Relaxed surfaces of MgCoSi (Pnma)

Miller indices refer to the conventional cell with roughly a = 6.4 Å, b = 3.9 Å, c = 6.7 Å. A slab's termination, or an adsorbate's site, needn't be the most stable one. Unless it was free, the lattice is the bulk crystal's, which may come from another functional.

A (101) slab with N added as an adsorbate (16 Co, 16 Mg, 1 N and 16 Si atoms), relaxed in RPBE with the first 24 atoms held:
49
Lattice="7.8826 0 0 0 9.3546 0 0 0 22.0301" pbc="T T F"
Mg 0.985 3.846 5.919
Mg 4.927 3.846 5.919
Si 0.985 6.582 6.028
Si 4.927 6.582 6.028
Mg 2.956 8.704 6.039
Mg 6.897 8.704 6.039
Co 2.956 2.016 6.683
Co 6.897 2.016 6.683
Si 0.985 0.976 6.945
Si 4.927 0.976 6.945
Co 2.956 6.11 6.95
Co 6.897 6.11 6.95
Co 0.985 8.031 7.777
Co 4.927 8.031 7.777
Si 2.956 3.926 7.859
Si 6.897 3.926 7.859
Co 0.985 2.832 8.44
Co 4.927 2.832 8.44
Mg 0.985 5.541 8.915
Mg 4.927 5.541 8.915
Si 2.956 7.425 8.872
Si 6.897 7.425 8.872
Mg 2.956 0.893 8.974
Mg 6.897 0.893 8.974
Si 0.987 1.934 10.649
Si 4.925 1.934 10.649
Mg 2.956 3.806 10.611
Mg 6.897 3.809 10.61
Mg 1.028 8.476 10.61
Mg 4.884 8.476 10.61
Co 2.956 6.533 11.122
Co 6.897 6.51 11.084
Co 2.956 1.265 11.663
Co 6.897 1.298 11.744
Si 0.991 5.436 11.667
Si 4.921 5.436 11.667
Co 0.98 3.252 12.572
Co 4.932 3.252 12.572
Si 6.897 8.333 12.575
Co 0.998 7.322 12.876
Co 4.914 7.322 12.876
Si 2.956 8.419 12.934
Si 2.956 2.6 13.509
Si 6.897 2.758 13.521
Mg 0.86 0.634 13.633
Mg 5.052 0.634 13.633
Mg 2.956 5.38 13.598
Mg 6.897 5.479 13.607
N 2.956 0.79 13.775

A (101) slab with N added as an adsorbate (16 Co, 16 Mg, 1 N and 16 Si atoms), relaxed in RPBE with the first 24 atoms held:
49
Lattice="7.8826 0 0 0 9.3546 0 0 0 22.0301" pbc="T T F"
Mg 0.985 3.846 5.919
Mg 4.927 3.846 5.919
Si 0.985 6.582 6.028
Si 4.927 6.582 6.028
Mg 2.956 8.704 6.039
Mg 6.897 8.704 6.039
Co 2.956 2.016 6.683
Co 6.897 2.016 6.683
Si 0.985 0.976 6.945
Si 4.927 0.976 6.945
Co 2.956 6.11 6.95
Co 6.897 6.11 6.95
Co 0.985 8.031 7.777
Co 4.927 8.031 7.777
Si 2.956 3.926 7.859
Si 6.897 3.926 7.859
Co 0.985 2.832 8.44
Co 4.927 2.832 8.44
Mg 0.985 5.541 8.915
Mg 4.927 5.541 8.915
Si 2.956 7.425 8.872
Si 6.897 7.425 8.872
Mg 2.956 0.893 8.974
Mg 6.897 0.893 8.974
Mg 2.956 3.799 10.615
Mg 6.897 3.814 10.59
Mg 0.965 8.477 10.563
Mg 4.946 8.477 10.563
Si 0.992 1.926 10.68
Si 4.92 1.926 10.68
Co 2.956 6.508 11.055
Co 6.897 6.53 11.083
Si 0.993 5.447 11.65
Si 4.919 5.447 11.65
Co 2.956 1.305 11.803
Co 6.897 1.323 11.79
Co 0.935 3.298 12.541
Co 4.977 3.298 12.541
Si 2.956 8.347 12.524
Si 6.897 8.389 12.625
Co 0.984 7.344 12.829
Co 4.928 7.344 12.829
Si 2.956 2.877 13.541
Si 6.897 2.739 13.568
Mg 6.897 5.482 13.589
Mg 2.956 5.583 13.633
Mg 1.028 0.602 13.708
Mg 4.884 0.602 13.708
N 2.956 1.246 14.104

A (101) slab (16 Co, 16 Mg and 16 Si atoms), relaxed in RPBE with the first 24 atoms held:
48
Lattice="7.8826 0 0 0 9.3546 0 0 0 22.0301" pbc="T T F"
Mg 0.985 3.846 5.919
Mg 4.927 3.846 5.919
Si 0.985 6.582 6.028
Si 4.927 6.582 6.028
Mg 2.956 8.704 6.039
Mg 6.897 8.704 6.039
Co 2.956 2.016 6.683
Co 6.897 2.016 6.683
Si 0.985 0.976 6.945
Si 4.927 0.976 6.945
Co 2.956 6.11 6.95
Co 6.897 6.11 6.95
Co 0.985 8.031 7.777
Co 4.927 8.031 7.777
Si 2.956 3.926 7.859
Si 6.897 3.926 7.859
Co 0.985 2.832 8.44
Co 4.927 2.832 8.44
Mg 0.985 5.541 8.915
Mg 4.927 5.541 8.915
Si 2.956 7.425 8.872
Si 6.897 7.425 8.872
Mg 2.956 0.893 8.974
Mg 6.897 0.893 8.974
Mg 2.956 3.817 10.616
Mg 6.897 3.817 10.615
Mg 0.985 8.462 10.558
Mg 4.927 8.462 10.558
Si 0.985 1.931 10.658
Si 4.927 1.931 10.658
Co 2.956 6.528 11.094
Co 6.897 6.527 11.09
Si 0.987 5.434 11.672
Si 4.925 5.434 11.672
Co 2.956 1.332 11.76
Co 6.897 1.329 11.758
Co 0.985 3.251 12.577
Co 4.927 3.251 12.577
Si 2.956 8.385 12.592
Si 6.897 8.386 12.59
Co 0.983 7.345 12.848
Co 4.929 7.345 12.848
Mg 0.985 0.657 13.488
Mg 4.927 0.657 13.488
Si 2.956 2.791 13.505
Si 6.897 2.783 13.507
Mg 2.956 5.532 13.619
Mg 6.897 5.52 13.614
